Relaxed surfaces of Ba3Ta3O10 (Cmmm)

Miller indices refer to the conventional cell with roughly a = 29.8 Å, b = 5.7 Å, c = 5.7 Å. A slab's termination, or an adsorbate's site, needn't be the most stable one. Unless it was free, the lattice is the bulk crystal's, which may come from another functional.

A (100) slab with BaTa3O10 beyond the crystal's formula (22 Ba, 80 O and 24 Ta atoms), relaxed in r2SCAN:
126
Lattice="8.0649 0 0 0.0668 8.0646 0 0 0 43.5206" pbc="T T F"
Ba 0.004 0.004 7.446
O 1.85 1.835 7.995
O 6.247 1.839 8.001
O 1.89 6.231 8.001
O 6.289 6.238 7.996
Ta 2.034 2.017 9.733
Ta 6.065 2.023 9.739
Ta 2.073 6.048 9.739
Ta 6.104 6.054 9.733
O 4.05 2.016 10.064
O 2.049 4.034 10.064
O 6.088 4.037 10.062
O 4.087 6.055 10.062
O 1.992 0.003 10.156
O 6.079 0.003 10.158
O 0.02 1.992 10.156
O 0.053 6.079 10.158
Ba 4.069 4.036 11.943
Ba 0.003 0.003 12.001
Ba 4.035 0.003 11.957
Ba 0.036 4.035 11.957
O 2.052 2.035 12.261
O 6.053 2.038 12.253
O 2.088 6.036 12.253
O 6.084 6.033 12.261
O 2.023 0.004 14.229
O 6.049 0.002 14.225
O 0.021 2.022 14.229
Ta 2.039 2.022 14.181
O 4.051 2.018 14.24
Ta 6.066 2.022 14.181
O 2.051 4.034 14.24
O 6.087 4.037 14.243
O 0.052 6.048 14.225
Ta 2.072 6.049 14.181
Ta 6.1 6.049 14.181
O 4.087 6.053 14.243
O 2.036 2.019 16.235
O 6.069 2.015 16.21
O 2.065 6.052 16.21
O 6.106 6.056 16.235
Ba 0.003 0.003 16.284
Ba 4.036 0.003 16.336
Ba 0.037 4.036 16.336
Ba 4.069 4.035 16.285
O 1.98 0.011 18.26
O 0.027 1.979 18.26
O 4.045 2.059 18.263
O 2.093 4.028 18.263
O 6.046 4.043 18.259
O 4.093 6.012 18.259
O 8.111 6.092 18.264
O 6.159 8.06 18.264
Ta 2.036 2.019 18.463
Ta 6.069 2.019 18.469
Ta 2.07 6.052 18.469
Ta 6.102 6.052 18.463
O 2.034 2.017 20.321
O 6.07 2.021 20.27
O 6.099 6.049 20.321
O 2.071 6.053 20.27
Ba 0.003 0.003 20.5
Ba 4.069 4.035 20.5
Ba 2.03 2.013 23.02
Ba 6.096 6.046 23.02
O -0.001 -0.001 23.2
O 4.065 4.031 23.2
O 8.094 4.027 23.251
O 4.094 8.06 23.251
Ta 4.063 4.029 25.057
Ta 8.095 4.029 25.051
Ta 4.096 8.061 25.051
Ta 8.128 8.061 25.057
O 2.006 0.036 25.262
O 0.053 2.006 25.262
O 4.006 2.02 25.258
O 2.053 3.989 25.258
O 6.072 4.069 25.26
O 4.119 6.038 25.26
O 8.071 6.053 25.256
O 6.119 8.021 25.256
Ba 2.03 2.013 27.236
Ba 6.062 2.013 27.185
Ba 2.063 6.045 27.185
Ba 6.096 6.045 27.237
O 4.063 4.03 27.286
O 8.095 4.033 27.311
O 4.1 8.061 27.311
O 8.124 8.057 27.286
Ta -0.001 -0.001 29.34
Ta 4.027 -0.001 29.34
O 6.047 0 29.295
O 4.048 2.014 29.281
O 8.077 2.012 29.277
Ta 0.033 4.027 29.34
O 2.048 4.031 29.281
Ta 4.06 4.027 29.34
O 6.078 4.026 29.292
O 0.05 6.046 29.295
O 4.076 6.044 29.292
O 2.079 8.06 29.277
O 0.015 0.015 31.26
O 4.011 0.013 31.268
O 0.046 4.01 31.268
O 4.047 4.014 31.26
Ba 6.095 6.045 31.519
Ba 2.03 2.013 31.577
Ba 6.062 2.013 31.564
Ba 2.063 6.045 31.564
O 6.079 4.057 33.364
O 4.107 6.045 33.364
O 8.085 6.045 33.363
O 6.112 8.034 33.363
O 4.049 2.015 33.457
O 8.075 2.011 33.458
O 2.048 4.033 33.457
O 2.078 8.058 33.458
Ta 4.026 0 33.781
Ta 0.033 4.026 33.781
Ta 4.065 4.031 33.788
Ta 8.126 8.059 33.788
O 4.249 4.214 35.525
O 7.917 4.21 35.519
O 4.275 7.882 35.519
O 7.941 7.876 35.525
Ba 6.095 6.045 36.075

A (100) slab (6 Ba, 20 O and 6 Ta atoms), relaxed in r2SCAN:
32
Lattice="5.6791 0 0 0 5.7263 0 0 0 28.4001" pbc="T T F"
Ba 0 0 7.943
O 2.84 0 8.104
O 0 2.863 8.101
Ta 2.84 0 9.922
Ta 0 2.863 9.916
O 1.388 1.399 10.139
O 4.291 1.399 10.139
O 1.388 4.327 10.139
O 4.291 4.327 10.139
Ba 2.84 2.863 12.049
Ba 0 0 12.11
O 2.84 0 12.198
O 0 2.863 12.199
Ta 2.84 0 14.2
O 1.423 1.434 14.2
O 4.257 1.434 14.2
Ta 0 2.863 14.2
O 1.423 4.292 14.2
O 4.257 4.292 14.2
O 2.84 0 16.202
O 0 2.863 16.201
Ba 0 0 16.29
Ba 2.84 2.863 16.351
O 1.388 1.399 18.261
O 4.291 1.399 18.261
O 1.388 4.327 18.261
O 4.291 4.327 18.261
Ta 2.84 0 18.479
Ta 0 2.863 18.484
O 2.84 0 20.296
O 0 2.863 20.299
Ba 0 0 20.457

A (100) slab with BaTa3O10 beyond the crystal's formula (22 Ba, 80 O and 24 Ta atoms), relaxed in r2SCAN:
126
Lattice="5.6791 0 0 0 11.4526 0 0 0 43.5206" pbc="T T F"
Ba 0 0.001 7.648
O 2.84 5.727 7.903
O 0 2.607 7.998
O 0 8.847 7.998
O 2.84 0 8.056
Ta 2.84 5.727 9.611
Ta 0 2.908 9.729
Ta 0 8.545 9.729
Ta 2.84 0 9.849
O 1.396 1.4 10.134
O 4.283 1.4 10.134
O 1.416 4.286 10.063
O 4.263 4.286 10.063
O 1.416 7.167 10.063
O 4.263 7.167 10.063
O 1.396 10.053 10.134
O 4.283 10.053 10.134
Ba 0 5.727 11.93
Ba 0 0 12.023
Ba 2.84 2.899 11.954
Ba 2.84 8.555 11.954
O 2.84 0 12.233
O 0 2.884 12.254
O 2.84 5.727 12.279
O 0 8.569 12.254
Ta 2.84 0 14.181
O 1.421 1.435 14.22
O 4.258 1.435 14.22
Ta 0 2.87 14.18
O 1.42 4.292 14.244
O 4.259 4.292 14.244
Ta 2.84 5.727 14.188
O 1.42 7.161 14.244
O 4.259 7.161 14.244
Ta 0 8.584 14.18
O 1.421 10.018 14.22
O 4.258 10.018 14.22
O 2.84 0 16.194
O 0 2.857 16.231
O 2.84 5.726 16.227
O 0 8.597 16.231
Ba 0 0 16.283
Ba 2.84 2.865 16.336
Ba 0 5.727 16.286
Ba 2.84 8.589 16.336
O 1.388 1.406 18.258
O 4.291 1.406 18.258
O 1.385 4.316 18.264
O 4.294 4.316 18.264
O 1.385 7.138 18.263
O 4.294 7.138 18.263
O 1.388 10.047 18.258
O 4.291 10.047 18.258
Ta 2.84 0 18.473
Ta 0 2.863 18.464
Ta 2.84 5.727 18.467
Ta 0 8.59 18.463
O 2.84 0 20.271
O 0 2.857 20.321
O 2.84 5.727 20.269
O 0 8.596 20.32
Ba 0 0.001 20.502
Ba 0 5.726 20.5
Ba 0 2.863 23.021
Ba 0 8.589 23.018
O 0 5.733 23.2
O 2.84 8.59 23.249
O 0 11.446 23.2
O 2.84 2.863 23.251
Ta 2.84 8.589 25.048
Ta 0 -0.001 25.057
Ta 2.84 2.863 25.054
Ta 0 5.726 25.057
O 1.385 1.452 25.257
O 4.294 1.452 25.257
O 1.385 4.274 25.257
O 4.294 4.274 25.257
O 1.388 7.183 25.263
O 4.291 7.183 25.263
O 1.388 9.995 25.263
O 4.291 9.995 25.263
Ba 2.84 0.001 27.185
Ba 0 2.863 27.235
Ba 2.84 5.725 27.185
Ba 0 8.589 27.238
O 2.84 2.863 27.293
O 0 5.733 27.29
O 2.84 8.589 27.327
O 0 11.445 27.29
Ta 0 0.006 29.341
O 1.42 1.428 29.277
O 4.259 1.428 29.277
Ta 2.84 2.863 29.333
O 1.42 4.297 29.277
O 4.259 4.297 29.277
Ta 0 5.72 29.341
O 1.421 7.155 29.3
O 4.258 7.155 29.3
Ta 2.84 8.589 29.34
O 1.421 10.024 29.3
O 4.258 10.024 29.3
O 2.84 2.863 31.241
O 0 0.02 31.267
O 0 5.705 31.267
O 2.84 8.589 31.287
Ba 0 8.589 31.498
Ba 2.84 0.035 31.567
Ba 0 2.863 31.591
Ba 2.84 5.691 31.567
O 1.396 7.189 33.387
O 4.283 7.189 33.387
O 1.396 9.989 33.387
O 4.283 9.989 33.387
O 1.416 1.422 33.458
O 4.263 1.422 33.458
O 1.416 4.304 33.458
O 4.263 4.304 33.458
Ta 2.84 8.589 33.672
Ta 0 0.044 33.792
Ta 0 5.681 33.791
Ta 2.84 2.863 33.91
O 0 5.983 35.523
O 2.84 8.589 35.465
O 0 11.195 35.523
O 2.84 2.863 35.617
Ba 0 8.589 35.873

A (100) slab with Ba6Ta2O12 beyond the crystal's formula (24 Ba, 72 O and 20 Ta atoms), relaxed in r2SCAN:
116
Lattice="5.6791 0 0 0 11.4526 0 0 0 42.0417" pbc="T T F"
Ba 1.422 1.432 8.6
O 4.254 1.424 8.635
O 1.425 4.301 8.635
Ba 4.259 4.299 8.6
Ba 1.422 7.158 8.6
O 4.254 7.15 8.635
O 1.425 10.027 8.635
Ba 4.259 10.026 8.6
O 0.001 0.001 10.576
O 2.84 0.001 10.601
O 0.001 2.864 10.578
O 2.841 2.864 10.573
O 0.001 5.727 10.576
O 2.84 5.727 10.601
O 0.001 8.59 10.578
O 2.841 8.591 10.573
Ta 4.26 1.433 10.664
Ta 1.42 4.296 10.664
Ta 4.26 7.16 10.664
Ta 1.42 10.022 10.664
O 4.268 1.441 12.564
O 1.412 4.284 12.565
O 4.268 7.167 12.564
O 1.412 10.01 12.565
Ba 1.421 1.433 13.147
Ba 4.26 4.296 13.148
Ba 1.421 7.16 13.147
Ba 4.26 10.022 13.148
O 0.001 0.001 14.889
O 2.84 2.863 14.889
O 0.001 5.727 14.889
O 2.84 8.59 14.889
Ta 0.001 0.001 16.69
Ta 2.84 2.864 16.69
Ta 0.001 5.727 16.69
Ta 2.84 8.59 16.69
O 1.42 1.432 16.967
O 4.26 1.432 17.002
O 1.42 4.295 17.001
O 4.26 4.295 16.967
O 1.42 7.158 16.967
O 4.26 7.158 17.002
O 1.42 10.021 17.001
O 4.26 10.021 16.967
Ba 2.84 0 18.856
Ba 0 2.863 18.856
Ba 2.84 5.727 18.856
Ba 0 8.59 18.856
O 0 0 19.045
O 2.84 2.863 19.045
O 0 5.726 19.045
O 2.84 8.59 19.045
Ta 0 0 21.021
O 1.42 1.432 21.021
O 4.259 1.432 21.021
Ta 2.84 2.863 21.021
O 1.42 4.295 21.021
O 4.26 4.295 21.021
Ta 0 5.727 21.021
O 1.42 7.158 21.021
O 4.259 7.158 21.021
Ta 2.84 8.59 21.021
O 1.42 10.022 21.021
O 4.26 10.021 21.021
O 0 0 22.997
O 2.84 2.863 22.997
O 0 5.726 22.997
O 2.84 8.59 22.997
Ba 2.84 0 23.186
Ba 0 2.863 23.186
Ba 2.84 5.727 23.186
Ba 0 8.59 23.186
O 4.26 1.432 25.04
O 1.42 4.295 25.041
O 4.26 7.158 25.04
O 1.42 10.021 25.041
O 1.42 1.432 25.075
O 4.26 4.295 25.075
O 1.42 7.158 25.075
O 4.26 10.021 25.075
Ta 0.001 0 25.352
Ta 2.84 2.863 25.351
Ta 0.001 5.727 25.352
Ta 2.84 8.59 25.351
O 0.001 0.001 27.153
O 2.841 2.863 27.153
O 0.001 5.727 27.153
O 2.841 8.59 27.153
Ba 1.42 1.433 28.894
Ba 4.26 4.296 28.895
Ba 1.42 7.16 28.894
Ba 4.26 10.022 28.895
O 4.264 1.437 29.477
O 1.409 4.281 29.477
O 4.264 7.163 29.477
O 1.409 10.007 29.477
Ta 4.258 1.431 31.378
Ta 1.418 4.294 31.378
O 2.837 5.725 31.44
Ta 4.258 7.158 31.378
Ta 1.418 10.02 31.378
O 2.837 11.451 31.44
O 2.839 2.862 31.469
O 5.678 2.861 31.463
O 5.678 5.725 31.466
O 2.839 8.589 31.469
O 5.678 8.587 31.463
O 5.678 11.451 31.466
Ba 1.42 1.43 33.442
O 4.252 1.421 33.406
O 1.422 4.297 33.407
Ba 4.257 4.297 33.442
O 4.252 7.147 33.406
Ba 1.42 7.156 33.442
O 1.422 10.024 33.407
Ba 4.257 10.023 33.442
